Relaxed structures: amorphous W50Ni25P25

A learned potential made each cell by melting and quenching, and DFT then relaxed it at 0 K.

A cell of the glass, with its volume free (24 Ni, 24 P and 48 W atoms), relaxed in r2SCAN:
96
Lattice="10.9955 0 0 0 10.9955 0 0 0 10.9955" pbc="T T T"
Ni 7.894 2.538 0.007
W 9.709 4.787 0.008
P 1.201 10.885 0.041
W 4.6 4.78 0.345
Ni 2.127 8.93 0.323
P 1.077 4.025 0.456
Ni 3.6 7.065 0.551
W 1.074 6.437 0.746
W 6.131 6.9 0.941
P 6.236 10.927 0.887
W 7.829 9.079 1.359
W 10.796 1.083 1.455
P 3.724 2.714 1.46
W 10.858 8.971 1.618
W 7.587 4.651 1.726
W 4.643 9.074 1.835
P 8.949 2.643 1.883
W 9.237 6.806 1.923
W 2.405 0.066 2.103
Ni 5.03 1.118 2.125
Ni 1.654 2.718 2.2
W 2.492 5.052 2.442
P 9.165 10.678 2.447
W 10.595 4.329 2.613
W 2.333 8.25 2.736
Ni 4.418 6.432 2.817
W 5.385 3.763 2.959
P 0.417 6.626 3.135
W 6.793 7.239 3.468
W 6.31 10.097 3.644
P 1.27 1.423 3.869
P 3.767 10.276 3.901
P 6.291 1.496 4.01
W 8.146 3.053 4.045
W 9.053 8.61 4.025
W 0.183 10.299 3.968
W 3.6 2.057 4.125
Ni 8.929 5.805 4.299
Ni 8.488 0.227 4.409
P 6.817 4.979 4.481
W 4.59 8.051 4.725
W 1.566 3.792 4.791
W 2.219 6.555 4.834
P 10.099 4.114 5.143
W 4.256 4.911 5.083
Ni 2.226 9.24 5.177
W 10.383 1.626 5.263
P 0.24 8.477 5.695
W 4.797 0.285 5.881
W 7.182 9.206 5.881
W 5.982 2.951 5.994
P 8.582 7.181 6.066
Ni 9.821 10.117 6.167
W 1.657 0.704 6.323
W 10.848 6.09 6.401
W 6.336 6.319 6.449
P 8.256 0.767 6.53
Ni 8.71 2.953 6.606
W 3.184 2.752 6.785
Ni 2.317 5.125 7.046
Ni 4.884 8.508 7.089
W 0.402 3.384 7.231
P 3.208 9.948 7.16
P 4.072 6.434 7.263
W 2.006 7.725 7.315
P 7.367 4.373 7.62
W 10.324 1.01 8.004
P 4.895 1.745 8.053
W 10.34 8.609 8.12
Ni 8.32 10.297 8.099
W 4.902 4.265 8.322
W 8.752 6.25 8.344
P 6.524 9.077 8.347
W 7.265 1.99 8.501
P 1.741 1.741 8.638
Ni 9.26 3.647 8.825
W 1.471 10.241 8.803
W 0.413 5.552 8.879
Ni 5.488 10.896 8.884
W 5.767 6.884 9.249
Ni 2.483 3.784 9.251
Ni 3.079 6.158 9.336
W 3.757 8.737 9.374
P 1.329 7.752 9.66
Ni 8.109 8.476 9.668
Ni 0.228 2.852 9.891
W 6.903 4.533 10.053
P 9.539 1.432 10.241
Ni 7.61 0.145 10.281
W 9.964 10.06 10.341
Ni 10.139 7.406 10.435
W 5.32 2.177 10.512
Ni 5.947 9.161 10.572
P 8.11 6.596 10.683
Ni 2.316 1.94 10.896
W 3.85 10.857 10.874

A cell of the glass, with its volume free (24 Ni, 24 P and 48 W atoms), relaxed in r2SCAN:
96
Lattice="10.9636 0 0 0 10.9636 0 0 0 10.9636" pbc="T T T"
W 5.984 4.941 0.19
W 7.942 2.94 0.28
W 4.641 9.723 0.313
W 10.079 10.004 0.278
Ni 0.652 1.493 0.506
W 10.627 5.451 0.504
W 8.598 7.558 0.686
P 0.23 7.865 0.682
Ni 4.081 3.112 1.049
Ni 7.387 9.793 0.989
P 3.393 7.662 1.179
W 6.099 1.253 1.264
Ni 3.606 5.471 1.271
W 1.938 9.625 1.262
W 5.872 7.443 1.537
P 1.562 4.698 1.935
W 7.879 5.274 1.887
W 10.125 3.343 2.02
Ni 3.583 0.445 2.181
W 8.952 0.748 2.177
W 1.473 6.977 2.546
P 5.84 10.132 2.469
P 5.454 5.248 2.583
W 0.703 0.425 2.736
Ni 7.623 2.851 2.842
W 10.34 9.053 2.754
W 2.093 2.583 2.858
Ni 7.695 8.099 3.047
P 4.521 2.389 3.061
W 9.847 6.407 3.173
W 3.92 8.968 3.184
W 3.435 4.712 3.886
Ni 1.609 9.375 4.018
P 8.272 10.249 4.025
P 10.679 2.208 4.054
W 6.164 1.069 4.163
Ni 5.966 3.978 4.344
W 0.505 4.666 4.361
W 5.537 6.909 4.387
P 2.976 7.026 4.372
Ni 6.167 9.528 4.62
W 3.148 0.513 4.729
Ni 8.592 1.592 4.665
W 8.75 4.119 4.697
P 7.921 6.583 4.743
Ni 9.185 8.42 4.902
Ni 0.605 7.312 4.959
W 10.477 10.824 5.039
W 2.414 3.107 5.753
W 3.742 8.829 5.837
P 4.564 2.052 5.985
Ni 2.484 5.806 6.07
P 1.043 9.279 6.11
Ni 7.055 5.227 6.323
P 1.306 1.009 6.385
W 6.908 2.478 6.378
W 10.356 2.583 6.39
W 9.692 6.35 6.503
W 7.889 10.762 6.494
W 7.073 8.144 6.648
P 0.676 4.745 6.679
P 4.965 6.875 6.739
W 4.657 4.388 6.806
W 5.235 10.833 6.796
Ni 9.8 8.893 7.059
P 8.685 4.168 7.365
W 1.124 7.438 7.534
Ni 10.232 0.29 7.585
W 2.452 10.374 7.816
Ni 2.268 4.322 8.118
Ni 3.403 6.586 8.226
W 3.893 2.202 8.395
P 8.283 7.15 8.43
W 4.925 8.747 8.55
W 8.982 2.035 8.693
W 6.625 3.724 8.695
W 1.143 1.938 8.778
W 10.639 4.53 8.776
W 6.095 6.239 8.754
Ni 0.089 9.609 8.872
W 6.6 0.883 9.049
W 8.374 9.621 9.046
P 4.309 0.03 9.261
W 10.373 7.302 9.409
P 1.725 5.931 9.641
Ni 4.095 4.488 9.667
W 2.268 8.451 9.741
Ni 8.351 5.481 10.128
P 1.343 10.806 10.098
P 6.548 8.393 10.314
P 5.299 2.588 10.364
Ni 4.399 6.996 10.392
P 10.333 2.958 10.546
W 1.885 3.691 10.666
P 8.217 0.521 10.784
Ni 3.032 1.102 10.842

A cell of the glass, with its volume free (24 Ni, 24 P and 48 W atoms), relaxed in r2SCAN:
96
Lattice="11.0445 0 0 0 11.0445 0 0 0 11.0445" pbc="T T T"
W 3.85 10.418 0.007
W 6.522 0.144 0.115
W 8.747 1.762 0.098
Ni 3.059 2.306 0.191
P 4.544 3.902 0.542
Ni 6.336 2.697 0.734
P 10.649 5.24 0.681
W 2.077 4.829 0.831
W 0.017 0.462 1.3
W 3.494 7.833 1.283
P 7.412 8.811 1.251
W 8.402 4.375 1.364
W 6.346 6.613 1.634
W 0.834 7.212 1.585
W 9.153 6.977 1.83
W 4.734 1.009 2.006
Ni 4.166 5.458 1.999
Ni 10.039 2.454 2.219
W 2.317 10.088 2.256
W 8.351 10.846 2.287
P 1.272 2.8 2.371
W 10.394 9.167 2.449
Ni 3.429 3.143 2.486
W 5.389 9.502 2.488
Ni 6.06 4.237 2.726
W 7.44 2.151 2.797
W 10.959 4.832 3.043
W 2.283 6.136 3.474
P 0.377 11.036 3.738
P 3.334 8.414 3.843
W 7.66 8.386 3.776
Ni 2.368 1.146 3.881
W 7.925 5.508 3.894
P 9.216 3.404 3.962
W 5.095 6.727 3.99
P 4.057 4.47 4.121
P 4.262 0.042 4.161
Ni 9.503 1.162 4.302
Ni 1.239 8.638 4.261
W 5.231 2.239 4.391
W 6.952 0.102 4.549
W 10.288 7.04 4.47
Ni 2.037 3.493 4.594
W 9.636 9.699 4.928
Ni 5.903 4.582 5.224
P 0.917 5.325 5.329
Ni 7.727 2.578 5.413
W 5.167 9.243 5.379
Ni 1.082 10.777 5.836
Ni 10.311 3.949 5.864
Ni 3.059 5.472 5.973
W 6.921 6.921 5.982
P 1.798 1.785 6.129
P 9.005 5.697 6.199
P 0.475 8.516 6.324
P 8.679 0.706 6.364
P 4.311 7.238 6.602
Ni 2.695 8.811 6.591
W 3.879 2.807 6.812
W 7.603 9.376 6.819
P 6.375 3.348 6.934
W 6.028 0.901 6.98
Ni 10.791 1.65 7
Ni 10.135 10.312 7.317
W 9.468 7.674 7.422
P 4.113 10.349 7.383
W 5.046 5.173 7.689
P 10.724 3.557 8.038
P 2.684 4.659 7.998
Ni 7.752 5.507 8.017
W 8.384 2.718 8.101
Ni 1.197 7.798 8.349
W 6.029 7.405 8.492
W 1.874 10.598 8.455
W 1.794 2.465 8.732
W 8.09 0.264 8.81
Ni 5.684 10.006 8.874
W 4.143 1.127 9.01
P 10.731 9.271 9.047
Ni 0.914 5.076 9.183
W 3.543 8.467 9.31
P 7.596 9.029 9.276
Ni 4.074 3.654 9.426
W 10.599 0.648 9.551
P 6.425 2.027 9.571
W 9.39 4.599 9.815
W 6.691 4.486 10.085
W 10.492 7.125 10.158
P 2.033 6.79 10.263
W 7.862 6.897 10.44
W 4.576 6.167 10.516
P 1.782 0.748 10.636
W 1.216 9.343 10.947
W 0.279 2.969 10.994
Ni 5.652 8.559 10.96
W 9.251 9.672 10.971

A cell of the glass, with its volume free (24 Ni, 24 P and 48 W atoms), relaxed in r2SCAN:
96
Lattice="11.0048 0 0 0 11.0048 0 0 0 11.0048" pbc="T T T"
W 8.83 1.71 0.05
Ni 0.988 2.652 0.141
W 9.224 9.577 0.109
P 8.007 5.781 0.364
W 3.363 6.191 0.519
P 2.019 0.787 0.718
W 5.597 4.518 0.751
W 3.413 3.166 1.198
Ni 7.913 3.812 1.203
W 6.021 1.741 1.358
P 5.48 7.086 1.391
W 9.856 6.965 1.497
Ni 1.374 7.52 1.495
P 5.417 10.309 1.529
W 10.563 0.507 1.631
W 1.332 4.821 1.662
W 3.667 8.735 1.732
P 10.385 2.967 1.768
P 10.924 9.166 1.84
W 7.715 10.716 2.081
Ni 3.733 0.663 2.155
P 8.073 8.318 2.396
Ni 1.75 10.312 2.581
Ni 8.57 2.11 2.665
W 7.26 5.999 2.708
W 1.543 2.214 2.826
Ni 9.69 4.722 2.822
P 6.646 3.461 3.025
W 4.681 5.292 3.201
Ni 2.692 6.769 3.263
P 0.494 6.254 3.412
Ni 5.395 7.85 3.634
Ni 0.692 8.479 3.721
P 9.209 0.377 3.828
W 4.343 2.582 3.755
W 5.255 10.614 4.038
W 2.209 4.452 4.282
W 9.399 7.273 4.338
Ni 0.215 0.232 4.364
W 2.767 0.526 4.642
W 7.012 1.506 4.561
W 3.153 8.858 4.554
W 7.769 9.446 4.586
P 8.602 4.903 4.729
P 1.115 2.336 5.149
W 9.739 2.562 5.146
Ni 10.698 5.042 5.096
W 6.99 6.795 5.262
W 6.402 4.167 5.398
W 4.065 6.374 5.566
W 1.291 6.963 5.731
Ni 10.427 9.106 5.762
Ni 5.395 8.671 5.886
P 3.902 3.993 5.954
W 9.143 0.241 6.304
W 4.835 1.842 6.371
W 6.484 10.812 6.584
P 1.503 9.259 6.67
W 3.738 10.445 6.737
W 0.711 0.72 6.906
W 0.862 3.913 6.947
Ni 8.916 4.313 6.85
W 9.851 6.791 7.043
Ni 7.384 2.29 7.113
W 7.91 8.537 7.233
P 5.566 7.06 7.444
P 2.414 5.839 7.461
Ni 7.333 5.857 7.649
Ni 3.26 3.214 8.043
W 9.786 2.285 8.132
Ni 5.775 3.88 8.175
W 10.366 9.496 8.398
P 3.468 1.092 8.558
P 10.322 4.884 8.555
W 5.4 9.205 8.633
Ni 2.092 10.255 8.619
Ni 5.684 0.736 8.712
W 1.239 7.644 8.661
W 8.26 0.051 8.769
P 1.25 2.476 8.881
Ni 3.803 6.803 8.935
W 8.06 4.143 9.359
W 9.243 7.043 9.591
P 4.248 4.608 9.699
W 1.782 4.852 9.671
P 7.399 8.614 9.75
W 10.994 0.596 9.803
P 6.823 2.157 9.863
W 6.211 6.351 9.87
Ni 4.702 2.46 10.077
P 3.399 8.566 10.132
W 3.989 10.902 10.61
P 0.558 6.712 10.708
Ni 6.694 10.566 10.701
W 1.314 9.563 10.909
W 10.161 4.589 10.978

A cell of the glass, with its volume free (24 Ni, 24 P and 48 W atoms), relaxed in r2SCAN:
96
Lattice="10.964 0 0 0 10.964 0 0 0 10.964" pbc="T T T"
W 3.642 0.522 0.03
Ni 4.034 3.671 0.096
Ni 6.421 4.658 0.239
Ni 10.681 9.63 0.286
W 6.409 7.496 0.412
W 6.14 10.208 0.552
W 1.404 4.795 0.701
Ni 9.061 7.69 0.832
P 1.539 10.61 1.087
W 5.749 1.934 1.25
Ni 8.705 10.914 1.346
W 8.206 2.804 1.399
W 3.553 9.055 1.444
W 0.288 2.114 1.565
W 4.123 5.798 1.633
P 1.894 7.013 1.681
P 10.31 4.226 2.101
W 8.006 5.652 2.118
P 9.861 9.194 2.256
P 4.742 0.049 2.358
W 2.978 2.87 2.392
W 10.552 6.651 2.552
P 5.299 7.688 2.602
Ni 1.155 8.939 2.57
W 5.785 4.012 2.737
W 7.591 8.494 2.783
P 9.231 1.281 3.05
W 7.028 0.099 3.284
W 2.5 0.381 3.262
Ni 0.029 0.016 3.46
W 1.401 4.713 3.662
Ni 4.891 1.678 3.878
P 3.813 4.732 3.908
W 2.982 7.195 3.851
Ni 9.579 4.644 4.102
W 0.142 2.506 4.288
W 7.529 2.539 4.342
W 4.832 9.548 4.267
P 7.285 4.987 4.372
Ni 8.6 6.791 4.496
W 10.193 8.883 4.606
W 5.671 6.781 4.844
W 2.763 2.654 5.166
W 1.843 9.234 5.161
W 0.448 6.684 5.303
W 7.63 9.129 5.352
P 1.112 0.713 5.47
W 9.167 0.566 5.561
W 5.319 3.734 5.595
W 6.247 0.598 5.905
W 3.618 0.166 5.99
Ni 9.328 3.132 6.076
W 3.179 5.476 6.138
P 9.736 5.235 6.228
P 3.598 7.816 6.163
P 7.125 7.245 6.698
W 0.853 4.215 6.814
W 7.334 4.903 6.849
P 9.535 8.747 6.885
W 5.545 9.028 7.005
Ni 4.6 2.071 7.331
W 0.451 10.242 7.298
Ni 1.712 1.718 7.45
P 3.094 3.49 7.547
W 7.254 2.338 7.586
Ni 3.008 9.295 7.657
Ni 9.216 6.693 7.764
W 1.258 7.294 7.753
W 8.085 10.574 7.817
W 10.066 1.624 7.889
Ni 9.423 4.131 8.345
Ni 3.853 7.081 8.271
W 5.266 4.353 8.505
P 2.814 0.242 8.609
W 5.237 0.122 8.719
Ni 6.384 6.892 8.719
P 0.14 5.387 8.946
Ni 10.102 8.633 8.969
W 2.589 5.157 9.151
Ni 0.783 3.301 9.299
P 6.484 9.068 9.281
P 9.662 0.024 9.739
P 7.736 3.664 9.695
P 5.297 2.252 9.801
P 8.461 7.079 9.839
W 1.767 9.159 9.781
Ni 4.32 8.955 9.944
W 0.912 0.788 9.975
W 7.517 1.154 10.198
P 4.82 6.022 10.192
Ni 8.271 9.466 10.347
Ni 9.78 2.388 10.356
W 0.296 7.073 10.599
Ni 2.876 7.085 10.697
W 9.41 5.076 10.939
P 2.141 2.602 10.954

A cell of the glass, with its volume free (24 Ni, 24 P and 48 W atoms), relaxed in r2SCAN:
96
Lattice="10.9742 0 0 0 10.9742 0 0 0 10.9742" pbc="T T T"
Ni 7.37 10.815 0.349
Ni 3.344 6.106 0.417
P 7.66 7.975 0.36
W 9.727 0.69 0.72
P 4.384 2.1 0.731
W 2.298 0.972 0.886
W 9.95 3.885 0.998
W 5.17 4.426 0.95
W 6.715 2.155 1.339
W 5.827 9.02 1.4
Ni 8.392 6.221 1.463
Ni 3.177 9.347 1.487
W 0.498 10.035 1.61
W 2.544 3.77 1.815
W 8.806 9.118 2.022
P 7.677 4.255 2.083
Ni 4.801 6.849 2.09
W 10.744 7.254 2.059
W 0.298 2.038 2.385
P 7.768 0.372 2.596
Ni 0.546 4.888 2.749
P 4.732 10.653 2.814
Ni 8.735 2.42 2.882
W 2.501 6.462 2.931
P 4.333 4.71 3.147
W 4.415 2.001 3.17
P 1.592 8.644 3.175
W 6.906 7.112 3.319
Ni 9.877 0.141 3.356
Ni 4.376 8.639 3.742
W 2.267 10.952 3.727
P 2.203 2.429 3.83
Ni 6.288 3.869 3.816
W 9.238 5.228 3.797
W 6.862 9.609 4.089
Ni 9.105 7.904 4.249
P 9.946 2.952 4.565
W 0.339 6.837 4.69
W 4.894 6.278 4.788
Ni 0.059 9.536 4.925
Ni 0.366 1.271 4.956
W 1 4.135 5.244
W 4.521 0.056 5.272
W 8.469 1.16 5.281
P 6.152 2.041 5.321
P 7.368 5.508 5.314
P 2.502 6.124 5.454
P 8.821 9.576 5.528
W 2.501 8.564 5.553
P 5.044 8.795 5.868
W 2.811 2.12 6.09
Ni 8.94 3.892 6.294
Ni 9.24 6.517 6.368
Ni 3.51 4.626 6.507
W 6.937 7.607 6.597
W 5.986 4.11 6.691
W 1.747 10.851 6.743
W 6.889 10.386 6.92
P 10.716 5.086 7.007
W 10.025 0.051 7.097
P 0.353 8.771 7.068
Ni 5.194 1.534 7.298
W 0.206 2.408 7.287
W 4.071 7.042 7.27
W 7.875 2.031 7.677
Ni 9.092 8.693 7.707
W 4.252 10.052 7.998
P 3.935 3.149 8.055
Ni 2.134 8.548 8.301
W 1.704 4.281 8.355
P 7.407 4.345 8.556
W 10.968 6.86 8.643
P 5.982 6.856 8.656
W 2.763 1.179 8.867
P 6.406 0.484 9.003
P 9.863 1.564 9.118
W 9.8 4.17 9.082
W 8.315 6.63 9.079
W 4.448 5.178 9.244
P 2.408 6.502 9.221
Ni 8.636 10.782 9.204
W 6.818 8.995 9.332
W 0.467 10.699 9.611
W 5.761 2.729 9.661
W 4.204 8.14 10.008
Ni 8.256 2.234 10.33
P 2.679 9.997 10.258
W 0.716 2.547 10.395
Ni 3.152 3.334 10.408
W 9.77 8.802 10.455
W 4.85 10.934 10.695
Ni 7.519 4.482 10.776
P 9.925 6.169 10.837
W 1.354 8.023 10.906
W 1.103 5.211 10.956
Ni 6.076 6.575 10.969
